Relaxed structures from a DFT study of Mg in place of Al at the 180° domain wall on (21-30) in wurtzite AlN

They can include metastable forms and reference structures, such as a clean host or a free molecule. Learned potentials proposed many of the starting structures, and made any amorphous part.

The defect with the wall at one place (Al107MgN108, charge -1), relaxed in r2SCAN+rVV10:
216
Lattice="9.6921 0 0 0 8.5401 0 0 3.0522 28.6031" pbc="T T T"
N 2.538 0.248 0.381
N 7.384 0.248 0.381
Al 4.47 0.259 0.388
Al 9.316 0.259 0.388
N 0.115 2.068 0.732
Al 2.047 2.056 0.738
N 4.96 2.068 0.733
Al 6.892 2.056 0.738
N 2.536 5.746 1.438
Al 4.471 5.748 1.449
N 7.382 5.746 1.438
Al 9.316 5.748 1.448
N 0.128 7.57 1.776
Al 2.028 7.565 1.772
N 4.974 7.57 1.777
Al 6.874 7.565 1.772
N 2.55 2.692 2.479
Al 4.452 2.69 2.479
N 7.395 2.692 2.479
Al 9.298 2.69 2.478
N 0.127 4.516 2.828
Al 2.03 4.521 2.829
N 4.973 4.516 2.83
Al 6.876 4.521 2.829
N 2.548 8.181 3.531
Al 4.452 8.182 3.542
N 7.394 8.181 3.531
Al 9.298 8.182 3.541
N 0.125 1.47 3.881
Al 2.03 1.469 3.892
N 4.971 1.47 3.884
Al 6.877 1.469 3.892
N 2.549 5.13 4.585
Al 4.453 5.129 4.597
N 7.394 5.13 4.585
Al 9.299 5.129 4.593
N 0.125 6.958 4.935
Al 2.032 6.96 4.945
N 4.971 6.959 4.938
Al 6.878 6.96 4.946
N 2.549 2.08 5.642
N 7.394 2.08 5.642
Al 9.301 2.08 5.649
Al 4.454 2.079 5.652
N 0.126 3.909 5.983
Al 2.032 3.91 6.002
N 4.971 3.908 5.993
Al 6.876 3.91 6.002
N 2.549 7.57 6.696
Al 4.455 7.569 6.709
N 7.394 7.57 6.696
Al 9.301 7.569 6.706
N 0.126 0.857 7.042
N 4.972 0.858 7.049
Al 2.031 0.859 7.06
Al 6.879 0.86 7.062
N 2.552 4.521 7.748
N 7.393 4.521 7.749
Al 4.456 4.519 7.767
Al 9.3 4.519 7.752
N 0.126 6.346 8.096
Al 2.031 6.348 8.114
N 4.972 6.35 8.105
Al 6.877 6.35 8.114
N 2.549 1.468 8.807
Al 4.454 1.47 8.822
N 7.397 1.468 8.809
Al 9.305 1.47 8.817
N 0.127 3.303 9.127
Al 2.03 3.299 9.169
N 4.974 3.297 9.16
Al 6.878 3.298 9.17
Al 9.3 6.949 9.876
N 2.552 6.959 9.861
Al 4.453 6.957 9.884
N 7.395 6.96 9.862
N 0.128 8.767 10.194
Al 2.029 8.785 10.233
N 4.975 8.786 10.216
Al 6.876 8.787 10.233
N 2.562 3.912 10.911
Al 4.456 3.914 10.944
N 7.397 3.916 10.914
Al 9.304 3.907 10.914
N 0.115 5.736 11.259
Al 2.046 5.726 11.264
N 4.96 5.737 11.263
Al 6.895 5.733 11.266
Al 9.319 9.426 11.946
N 2.551 9.403 11.96
Al 4.476 9.429 11.977
N 7.38 9.403 11.965
N 0.133 2.652 12.181
Al 2.021 2.678 12.323
N 4.99 2.692 12.318
Al 6.917 2.683 12.332
Al 0.215 6.384 13.118
N 2.155 6.351 13.085
Al 5.057 6.37 13.107
N 6.98 6.361 13.085
Al 2.634 8.16 13.449
N 9.425 8.201 13.44
N 4.566 8.178 13.452
Al 7.495 8.161 13.453
N 2.268 3.287 14.116
Mg 0.108 3.304 14.161
Al 5.029 3.308 14.163
N 7.01 3.307 14.171
Al 2.653 5.102 14.473
N 4.567 5.149 14.503
Al 7.508 5.155 14.499
N 9.369 5.285 14.53
Al 0.226 8.786 15.223
N 2.137 8.78 15.203
Al 5.076 8.787 15.2
N 6.972 8.771 15.204
Al 2.65 2.086 15.523
N 4.569 2.068 15.573
Al 7.506 2.062 15.577
N 9.368 1.977 15.684
N 2.143 5.734 16.261
Al 5.069 5.744 16.264
N 6.966 5.742 16.282
Al 0.23 5.753 16.257
Al 2.649 7.564 16.607
N 4.553 7.572 16.624
Al 7.506 7.563 16.615
N 9.408 7.563 16.65
Al 0.228 2.665 17.329
N 2.141 2.684 17.323
Al 5.069 2.687 17.321
N 6.966 2.69 17.345
Al 2.645 4.514 17.659
N 4.55 4.518 17.679
Al 7.499 4.516 17.665
N 9.406 4.512 17.68
Al 0.227 8.183 18.381
N 2.135 8.178 18.384
Al 5.074 8.181 18.371
N 6.979 8.182 18.386
Al 2.65 10.009 18.721
N 4.554 10.006 18.742
Al 7.501 10.011 18.73
N 9.405 10.005 18.772
Al 0.227 5.126 19.424
N 2.133 5.128 19.439
Al 5.074 5.128 19.424
N 6.98 5.13 19.442
Al 2.651 6.958 19.777
N 4.557 6.958 19.791
Al 7.498 6.959 19.78
N 9.403 6.956 19.798
Al 0.231 10.619 20.498
N 2.137 10.62 20.5
Al 5.073 10.619 20.486
N 6.978 10.62 20.504
Al 2.652 3.91 20.834
N 4.557 3.909 20.847
Al 7.498 3.909 20.837
N 9.404 3.909 20.852
Al 0.229 7.568 21.543
Al 5.075 7.569 21.54
N 2.135 7.57 21.552
N 6.981 7.57 21.553
Al 2.653 9.399 21.894
N 4.558 9.397 21.905
Al 7.498 9.4 21.896
N 9.404 9.397 21.913
Al 0.229 4.52 22.598
N 2.135 4.521 22.607
Al 5.075 4.519 22.596
N 6.981 4.521 22.608
Al 2.653 6.349 22.949
Al 7.498 6.349 22.949
N 4.558 6.348 22.957
N 9.404 6.348 22.96
Al 0.229 10.009 23.66
N 2.136 10.01 23.664
Al 5.075 10.009 23.656
N 6.981 10.01 23.665
Al 2.654 3.3 24.003
N 4.559 3.3 24.012
Al 7.5 3.3 24.004
N 9.405 3.3 24.014
Al 0.23 6.96 24.71
N 2.136 6.958 24.716
Al 5.076 6.959 24.708
N 6.982 6.959 24.717
Al 2.655 8.787 25.059
N 4.559 8.787 25.069
Al 7.501 8.787 25.06
N 9.405 8.787 25.071
Al 0.231 3.908 25.771
N 2.134 3.913 25.77
Al 5.077 3.908 25.77
N 6.98 3.913 25.77
Al 2.655 5.739 26.122
N 4.557 5.736 26.121
Al 7.501 5.739 26.122
N 9.403 5.737 26.122
Al 0.233 9.404 26.829
N 2.133 9.399 26.824
Al 5.079 9.404 26.828
N 6.979 9.399 26.824
Al 2.636 11.221 27.151
N 4.571 11.223 27.161
Al 7.482 11.221 27.151
N 9.417 11.223 27.162
Al 0.214 6.373 27.863
N 2.147 6.361 27.867
Al 5.06 6.373 27.863
N 6.992 6.361 27.867
Al 2.637 8.17 28.213
N 4.569 8.181 28.219
Al 7.483 8.17 28.213
N 9.415 8.181 28.219

The defect with the wall at one place (Al107MgN108, charge -1), relaxed in r2SCAN+rVV10:
216
Lattice="9.6921 0 0 0 8.5401 0 0 3.0522 28.6031" pbc="T T T"
N 2.538 0.248 0.381
N 7.384 0.248 0.381
Al 4.47 0.259 0.388
Al 9.316 0.259 0.388
N 0.115 2.068 0.733
Al 2.047 2.056 0.738
N 4.96 2.068 0.733
Al 6.892 2.056 0.738
N 2.536 5.746 1.438
Al 4.471 5.748 1.449
N 7.382 5.746 1.438
Al 9.316 5.748 1.448
N 0.128 7.57 1.776
Al 2.028 7.565 1.772
N 4.974 7.57 1.777
Al 6.874 7.565 1.772
N 2.549 2.693 2.479
Al 4.452 2.69 2.479
N 7.395 2.693 2.479
Al 9.298 2.691 2.478
N 0.127 4.517 2.827
Al 2.03 4.522 2.829
N 4.973 4.516 2.83
Al 6.875 4.522 2.829
N 2.547 8.181 3.531
Al 4.452 8.182 3.542
N 7.393 8.182 3.531
Al 9.298 8.182 3.541
N 0.125 1.47 3.881
Al 2.03 1.47 3.892
N 4.971 1.47 3.884
Al 6.876 1.47 3.892
N 2.548 5.13 4.585
Al 4.453 5.129 4.597
N 7.393 5.13 4.585
Al 9.298 5.13 4.592
N 0.125 6.959 4.935
Al 2.031 6.96 4.946
N 4.971 6.959 4.938
Al 6.877 6.96 4.945
N 2.548 2.08 5.642
N 7.394 2.081 5.642
Al 9.3 2.08 5.649
Al 4.454 2.079 5.652
N 0.125 3.909 5.982
Al 2.031 3.911 6.001
N 4.971 3.909 5.992
Al 6.875 3.91 6.001
N 2.548 7.571 6.697
Al 4.454 7.57 6.709
N 7.394 7.571 6.696
Al 9.3 7.569 6.706
N 0.125 0.858 7.043
N 4.972 0.859 7.05
Al 2.03 0.86 7.061
Al 6.878 0.861 7.061
N 2.551 4.521 7.748
N 7.392 4.521 7.747
Al 9.299 4.519 7.75
Al 4.455 4.519 7.765
N 0.125 6.345 8.095
Al 2.031 6.347 8.116
N 4.971 6.349 8.104
Al 6.876 6.349 8.114
N 2.548 1.47 8.809
Al 4.454 1.47 8.825
N 7.396 1.471 8.809
Al 9.305 1.47 8.819
N 0.126 3.306 9.127
Al 2.029 3.303 9.17
N 4.973 3.3 9.159
Al 6.877 3.302 9.17
N 2.549 6.955 9.863
Al 4.452 6.96 9.879
N 7.392 6.957 9.859
Al 9.3 6.951 9.87
N 0.125 8.767 10.194
Al 2.028 8.784 10.227
N 4.973 8.788 10.218
Al 6.877 8.786 10.227
N 2.56 3.917 10.912
Al 4.457 3.908 10.942
N 7.395 3.919 10.913
Al 9.304 3.902 10.912
N 0.123 5.742 11.275
Al 2.026 5.734 11.292
N 4.972 5.741 11.275
Al 6.874 5.74 11.286
N 2.561 9.391 11.973
Al 4.454 9.413 11.998
N 7.395 9.393 11.976
Al 9.303 9.407 11.967
N 0.13 2.643 12.175
Al 2.02 2.681 12.317
N 4.988 2.686 12.315
Al 6.917 2.686 12.326
N 2.544 6.362 13.025
Al 4.475 6.378 13.036
N 7.362 6.37 13.014
Al 9.306 6.4 13.045
N 0.116 8.208 13.377
Al 2.043 8.173 13.377
N 4.957 8.191 13.386
Al 6.889 8.173 13.38
N 2.261 3.28 14.114
Mg 0.11 3.302 14.154
Al 5.032 3.311 14.158
N 7.01 3.299 14.168
Al 2.629 5.085 14.495
N 4.582 5.138 14.512
Al 7.495 5.133 14.523
N 9.388 5.27 14.541
Al 0.213 8.789 15.247
N 2.155 8.782 15.216
Al 5.054 8.795 15.228
N 6.98 8.775 15.221
Al 2.652 2.079 15.521
N 4.566 2.073 15.573
Al 7.508 2.054 15.574
N 9.369 1.98 15.683
N 2.144 5.734 16.265
Al 5.072 5.742 16.257
N 6.967 5.742 16.284
Al 0.235 5.751 16.255
Al 2.651 7.564 16.603
N 4.553 7.567 16.626
Al 7.507 7.565 16.61
N 9.408 7.56 16.652
Al 0.23 2.668 17.33
N 2.142 2.685 17.323
Al 5.071 2.69 17.322
N 6.968 2.691 17.344
Al 2.648 4.513 17.663
N 4.553 4.52 17.68
Al 7.502 4.514 17.668
N 9.407 4.513 17.683
Al 0.23 8.182 18.383
N 2.137 8.177 18.384
Al 5.076 8.179 18.373
N 6.98 8.18 18.387
Al 2.651 10.008 18.72
N 4.556 10.005 18.741
Al 7.502 10.01 18.729
N 9.406 10.004 18.771
Al 0.228 5.126 19.426
N 2.135 5.128 19.44
Al 5.075 5.128 19.425
N 6.981 5.13 19.443
Al 2.652 6.958 19.778
N 4.558 6.957 19.792
Al 7.5 6.959 19.78
N 9.405 6.955 19.799
Al 0.232 10.618 20.498
N 2.138 10.62 20.5
Al 5.074 10.618 20.486
N 6.979 10.62 20.503
Al 2.653 3.909 20.835
N 4.558 3.909 20.847
Al 7.499 3.909 20.837
N 9.405 3.909 20.853
Al 0.23 7.568 21.544
Al 5.076 7.568 21.54
N 2.136 7.569 21.552
N 6.982 7.57 21.553
Al 2.654 9.399 21.894
N 4.559 9.397 21.905
Al 7.499 9.399 21.895
N 9.405 9.397 21.913
Al 0.23 4.519 22.599
N 2.136 4.52 22.607
Al 5.076 4.519 22.596
N 6.981 4.52 22.608
Al 2.653 6.349 22.949
Al 7.499 6.349 22.95
N 4.559 6.348 22.958
N 9.405 6.348 22.961
Al 0.23 10.009 23.66
N 2.137 10.01 23.664
Al 5.076 10.009 23.656
N 6.982 10.011 23.665
Al 2.654 3.3 24.003
N 4.559 3.299 24.013
Al 7.5 3.3 24.004
N 9.406 3.3 24.015
Al 0.231 6.96 24.71
N 2.137 6.959 24.717
Al 5.077 6.959 24.709
N 6.982 6.959 24.717
Al 2.655 8.787 25.06
N 4.56 8.787 25.069
Al 7.501 8.787 25.06
N 9.406 8.787 25.071
Al 0.231 3.908 25.771
N 2.134 3.913 25.77
Al 5.077 3.908 25.77
N 6.98 3.913 25.77
Al 2.656 5.739 26.122
N 4.558 5.737 26.121
Al 7.501 5.739 26.122
N 9.404 5.737 26.122
Al 0.233 9.404 26.83
N 2.134 9.399 26.824
Al 5.079 9.404 26.829
N 6.979 9.399 26.824
Al 2.637 11.221 27.151
N 4.571 11.223 27.161
Al 7.482 11.221 27.152
N 9.417 11.223 27.162
Al 0.215 6.373 27.863
N 2.147 6.361 27.867
Al 5.06 6.373 27.863
N 6.992 6.361 27.867
Al 2.638 8.17 28.213
N 4.569 8.181 28.219
Al 7.483 8.17 28.213
N 9.415 8.181 28.219

The defect with the wall at one place (Al107MgN108, charge -1), relaxed in r2SCAN+rVV10:
216
Lattice="9.6921 0 0 0 8.5401 0 0 3.0522 28.6031" pbc="T T T"
N 2.542 0.248 0.383
N 7.388 0.248 0.383
Al 4.474 0.259 0.389
Al 9.32 0.259 0.389
N 0.119 2.068 0.734
Al 2.051 2.056 0.739
N 4.964 2.068 0.734
Al 6.896 2.056 0.739
N 2.54 5.746 1.44
N 7.386 5.746 1.44
Al 9.32 5.748 1.45
Al 4.475 5.748 1.45
N 0.132 7.57 1.777
Al 2.032 7.565 1.774
N 4.978 7.57 1.778
Al 6.878 7.565 1.774
N 2.554 2.693 2.48
Al 4.456 2.69 2.48
N 7.399 2.693 2.48
Al 9.302 2.691 2.479
N 0.131 4.517 2.829
Al 2.034 4.522 2.83
N 4.977 4.516 2.831
Al 6.879 4.522 2.831
N 2.551 8.181 3.533
Al 4.456 8.182 3.543
N 7.397 8.181 3.533
Al 9.302 8.182 3.542
N 0.129 1.47 3.883
Al 2.034 1.469 3.893
N 4.975 1.47 3.885
Al 6.88 1.47 3.894
N 2.552 5.13 4.586
Al 4.457 5.129 4.598
N 7.397 5.13 4.587
Al 9.302 5.129 4.594
N 0.128 6.959 4.937
Al 2.035 6.96 4.947
N 4.975 6.959 4.939
Al 6.881 6.96 4.947
N 2.552 2.08 5.643
N 7.398 2.08 5.644
Al 4.458 2.079 5.653
Al 9.304 2.08 5.65
N 0.129 3.909 5.984
Al 2.035 3.911 6.002
N 4.975 3.908 5.992
Al 6.88 3.91 6.003
N 2.552 7.571 6.697
Al 4.458 7.569 6.71
N 7.397 7.57 6.698
Al 9.304 7.569 6.708
N 0.129 0.858 7.043
N 4.975 0.859 7.05
Al 2.034 0.86 7.061
Al 6.881 0.86 7.063
N 2.555 4.521 7.747
Al 4.46 4.519 7.764
N 7.395 4.521 7.75
Al 9.302 4.52 7.752
N 0.129 6.345 8.098
Al 2.035 6.348 8.116
N 4.975 6.349 8.105
Al 6.881 6.349 8.118
N 2.551 1.471 8.809
Al 4.458 1.47 8.824
N 7.4 1.469 8.81
Al 9.307 1.468 8.819
N 0.127 3.304 9.129
Al 2.031 3.304 9.169
N 4.978 3.298 9.157
Al 6.883 3.299 9.177
N 2.555 6.958 9.862
Al 4.46 6.959 9.882
N 7.397 6.956 9.865
Al 9.304 6.95 9.875
N 0.127 8.769 10.196
Al 2.03 8.786 10.227
N 4.977 8.788 10.215
Al 6.882 8.788 10.23
N 2.567 3.921 10.906
Al 4.464 3.914 10.931
N 7.391 3.908 10.924
Al 9.304 3.898 10.915
N 0.125 5.74 11.277
Al 2.03 5.738 11.282
N 4.981 5.743 11.28
Al 6.885 5.734 11.289
N 2.567 9.389 11.974
Al 4.461 9.399 11.994
N 7.391 9.395 11.979
Al 9.302 9.409 11.968
N 0.165 2.643 12.18
Al 2.026 2.683 12.312
N 4.964 2.687 12.323
Al 6.88 2.688 12.372
N 7.393 6.346 13.044
N 2.565 6.36 13.027
Al 4.458 6.363 13.056
Al 9.3 6.377 13.069
N 0.109 8.205 13.372
Al 2.039 8.175 13.371
N 4.966 8.182 13.385
Al 6.901 8.17 13.383
N 2.522 3.315 14.079
Al 4.498 3.322 14.094
N 7.272 3.279 14.124
Mg 9.424 3.316 14.09
Al 2.04 5.149 14.438
Al 6.901 5.095 14.446
N 4.948 5.149 14.452
N 0.148 5.284 14.477
Al 0.211 8.783 15.242
N 2.149 8.773 15.213
Al 5.061 8.806 15.221
N 6.987 8.776 15.222
Al 2.613 2.059 15.562
N 4.542 2.066 15.579
Al 7.517 2.053 15.568
N 9.405 1.977 15.687
N 2.177 5.744 16.302
N 6.984 5.741 16.288
Al 0.232 5.762 16.287
Al 5.053 5.751 16.281
Al 2.662 7.565 16.609
N 4.561 7.578 16.627
Al 7.506 7.558 16.606
N 9.404 7.56 16.653
Al 0.231 2.669 17.334
N 2.139 2.69 17.337
Al 5.078 2.688 17.308
N 6.975 2.688 17.336
Al 2.66 4.516 17.669
N 4.562 4.515 17.684
Al 7.505 4.514 17.658
N 9.409 4.513 17.685
Al 0.232 8.186 18.385
N 2.139 8.183 18.387
Al 5.083 8.184 18.376
N 6.985 8.18 18.387
Al 2.657 10.01 18.728
N 4.561 10.009 18.741
Al 7.504 10.01 18.728
N 9.407 10.006 18.774
Al 0.233 5.126 19.43
N 2.14 5.128 19.446
Al 5.084 5.127 19.429
N 6.988 5.128 19.442
Al 2.655 6.959 19.779
N 4.563 6.958 19.792
Al 7.504 6.958 19.779
N 9.41 6.956 19.8
Al 0.235 10.619 20.501
N 2.142 10.621 20.505
Al 5.08 10.62 20.486
N 6.983 10.62 20.503
Al 2.658 3.911 20.839
N 4.563 3.91 20.85
Al 7.504 3.909 20.837
N 9.409 3.909 20.855
Al 0.234 7.569 21.545
Al 5.081 7.569 21.541
N 2.141 7.57 21.554
N 6.986 7.57 21.554
Al 2.659 9.399 21.897
N 4.564 9.398 21.906
Al 7.503 9.4 21.896
N 9.409 9.397 21.915
Al 0.234 4.52 22.601
N 2.141 4.521 22.611
Al 5.081 4.519 22.599
N 6.986 4.52 22.609
Al 2.658 6.35 22.951
N 4.564 6.348 22.959
Al 7.504 6.349 22.951
N 9.409 6.348 22.962
Al 0.234 10.009 23.662
N 2.141 10.011 23.667
Al 5.08 10.009 23.657
N 6.986 10.011 23.666
Al 2.659 3.3 24.006
N 4.564 3.3 24.015
Al 7.505 3.3 24.006
N 9.41 3.3 24.017
Al 0.235 6.96 24.712
N 2.141 6.959 24.719
Al 5.081 6.96 24.71
N 6.987 6.959 24.718
Al 2.66 8.787 25.062
N 4.564 8.788 25.071
Al 7.505 8.787 25.061
N 9.41 8.787 25.073
Al 0.236 3.908 25.773
N 2.139 3.913 25.772
Al 5.082 3.908 25.772
N 6.984 3.913 25.772
Al 2.66 5.739 26.124
N 4.562 5.737 26.122
Al 7.506 5.739 26.123
N 9.408 5.737 26.123
Al 0.237 9.404 26.831
N 2.138 9.399 26.826
Al 5.083 9.404 26.83
N 6.983 9.399 26.826
Al 2.641 11.221 27.153
N 4.575 11.223 27.163
Al 7.487 11.221 27.153
N 9.421 11.223 27.163
Al 0.219 6.373 27.864
N 2.151 6.361 27.869
Al 5.065 6.373 27.864
N 6.997 6.361 27.869
Al 2.642 8.17 28.215
N 4.573 8.181 28.221
Al 7.487 8.17 28.214
N 9.419 8.181 28.221

The defect with the wall at one place (Al107MgN108, charge -1), relaxed in r2SCAN+rVV10:
216
Lattice="9.6921 0 0 0 8.5401 0 0 3.0522 28.6031" pbc="T T T"
N 2.542 0.249 0.383
N 7.388 0.248 0.382
Al 4.474 0.259 0.39
Al 9.32 0.26 0.389
N 0.119 2.068 0.734
Al 2.051 2.056 0.739
N 4.965 2.068 0.735
Al 6.897 2.056 0.739
N 2.54 5.746 1.44
N 7.386 5.746 1.44
Al 9.32 5.749 1.45
Al 4.474 5.748 1.451
N 0.131 7.57 1.778
Al 2.032 7.565 1.774
N 4.977 7.57 1.778
Al 6.878 7.565 1.774
N 2.553 2.693 2.481
Al 4.455 2.69 2.48
N 7.399 2.692 2.48
Al 9.301 2.691 2.479
N 0.13 4.517 2.829
Al 2.033 4.522 2.831
N 4.976 4.516 2.831
Al 6.879 4.522 2.831
N 2.55 8.181 3.533
Al 4.455 8.182 3.543
N 7.396 8.181 3.533
Al 9.301 8.182 3.542
N 0.127 1.47 3.883
Al 2.033 1.469 3.893
N 4.973 1.47 3.885
Al 6.879 1.469 3.893
N 2.551 5.13 4.587
Al 4.455 5.129 4.598
N 7.396 5.13 4.587
Al 9.301 5.129 4.594
N 0.127 6.958 4.937
Al 2.034 6.96 4.946
N 4.973 6.959 4.939
Al 6.88 6.96 4.947
N 2.55 2.08 5.643
N 7.396 2.08 5.643
Al 4.456 2.079 5.653
Al 9.302 2.079 5.65
N 0.127 3.909 5.985
Al 2.033 3.91 6.002
N 4.973 3.908 5.992
Al 6.878 3.91 6.002
N 2.55 7.57 6.697
Al 4.455 7.569 6.71
N 7.395 7.57 6.697
Al 9.302 7.569 6.708
N 0.127 0.858 7.044
N 4.973 0.858 7.05
Al 2.032 0.859 7.062
Al 6.879 0.86 7.062
N 2.552 4.52 7.748
N 7.393 4.52 7.749
Al 4.456 4.518 7.764
Al 9.299 4.519 7.753
N 0.126 6.345 8.097
Al 2.032 6.348 8.116
N 4.972 6.348 8.104
Al 6.878 6.348 8.117
N 2.548 1.47 8.81
Al 4.454 1.469 8.823
N 7.396 1.469 8.809
Al 9.304 1.469 8.819
N 0.124 3.304 9.131
Al 2.028 3.303 9.171
N 4.974 3.298 9.157
Al 6.879 3.3 9.174
N 2.551 6.957 9.861
Al 4.456 6.957 9.88
N 7.393 6.956 9.863
Al 9.3 6.95 9.874
N 0.124 8.769 10.197
Al 2.028 8.784 10.23
N 4.974 8.786 10.214
Al 6.879 8.787 10.231
N 2.56 3.92 10.91
Al 4.457 3.912 10.933
N 7.388 3.911 10.919
Al 9.302 3.897 10.919
N 0.122 5.741 11.276
Al 2.027 5.739 11.284
N 4.977 5.743 11.278
Al 6.882 5.738 11.287
N 2.56 9.383 11.977
Al 4.457 9.399 11.988
N 7.386 9.394 11.978
Al 9.3 9.411 11.965
N 0.157 2.645 12.19
Al 2.02 2.679 12.316
N 4.954 2.686 12.325
Al 6.871 2.691 12.354
N 2.559 6.359 13.028
N 7.389 6.352 13.039
Al 4.454 6.355 13.053
Al 9.3 6.371 13.067
N 0.121 8.207 13.388
Al 2.022 8.18 13.399
N 4.98 8.183 13.397
Al 6.882 8.178 13.403
N 2.532 3.294 14.101
Al 4.46 3.305 14.114
N 7.279 3.292 14.101
Mg 9.348 3.302 14.114
Al 2.034 5.14 14.435
N 4.938 5.141 14.45
Al 6.891 5.104 14.431
N 0.142 5.273 14.473
N 2.554 8.78 15.146
Al 4.477 8.81 15.148
N 7.375 8.785 15.158
Al 9.318 8.803 15.17
Al 2.034 2.048 15.511
N 4.943 2.074 15.524
Al 6.891 2.072 15.487
N 0.144 1.98 15.628
N 2.173 5.738 16.299
N 6.982 5.731 16.28
Al 0.23 5.766 16.28
Al 5.054 5.75 16.277
Al 2.648 7.546 16.629
Al 7.482 7.536 16.629
N 4.58 7.564 16.64
N 9.407 7.551 16.661
Al 5.055 2.694 17.342
N 6.988 2.689 17.345
Al 0.234 2.677 17.359
N 2.177 2.701 17.363
Al 2.669 4.515 17.67
N 4.567 4.522 17.688
Al 7.512 4.506 17.652
N 9.413 4.514 17.685
Al 0.236 8.187 18.374
N 2.141 8.185 18.387
Al 5.087 8.181 18.373
N 6.986 8.18 18.39
Al 2.665 10.013 18.729
N 4.567 10.003 18.749
Al 7.507 10.011 18.722
N 9.408 10.005 18.769
Al 0.238 5.131 19.43
N 2.143 5.133 19.448
Al 5.089 5.132 19.432
N 6.993 5.13 19.44
Al 2.659 6.96 19.783
N 4.566 6.96 19.795
Al 7.51 6.958 19.782
N 9.414 6.96 19.799
Al 0.239 10.619 20.5
N 2.145 10.62 20.507
Al 5.085 10.619 20.492
N 6.988 10.62 20.502
Al 2.66 3.911 20.838
N 4.567 3.91 20.85
Al 7.507 3.91 20.835
N 9.413 3.91 20.853
Al 0.237 7.57 21.545
Al 5.083 7.57 21.543
N 2.144 7.572 21.556
N 6.989 7.571 21.554
Al 2.661 9.401 21.899
N 4.567 9.399 21.909
Al 7.506 9.4 21.896
N 9.412 9.398 21.915
Al 0.237 4.52 22.601
N 2.143 4.521 22.611
Al 5.083 4.519 22.599
N 6.989 4.521 22.608
N 4.566 6.349 22.96
Al 7.506 6.35 22.951
N 9.412 6.349 22.962
Al 2.66 6.35 22.952
Al 0.236 10.009 23.662
N 2.143 10.011 23.668
Al 5.083 10.01 23.659
N 6.989 10.011 23.666
Al 2.661 3.301 24.006
N 4.566 3.3 24.015
Al 7.507 3.301 24.005
N 9.412 3.3 24.016
Al 0.237 6.96 24.712
N 2.143 6.959 24.719
Al 5.083 6.96 24.711
N 6.989 6.959 24.718
Al 2.662 8.787 25.062
N 4.566 8.788 25.072
Al 7.507 8.787 25.062
N 9.412 8.788 25.073
Al 0.237 3.908 25.773
N 2.14 3.913 25.772
Al 5.083 3.908 25.773
N 6.986 3.913 25.771
Al 2.661 5.739 26.124
N 4.563 5.737 26.123
Al 7.507 5.739 26.124
N 9.409 5.737 26.123
Al 0.238 9.405 26.831
N 2.139 9.4 26.826
Al 5.084 9.405 26.831
N 6.984 9.4 26.826
Al 2.642 11.221 27.153
N 4.576 11.224 27.163
Al 7.488 11.222 27.153
N 9.422 11.224 27.163
Al 0.219 6.374 27.865
N 2.151 6.362 27.869
Al 5.065 6.374 27.865
N 6.997 6.361 27.869
Al 2.642 8.17 28.215
N 4.574 8.181 28.221
Al 7.488 8.17 28.214
N 9.42 8.181 28.221
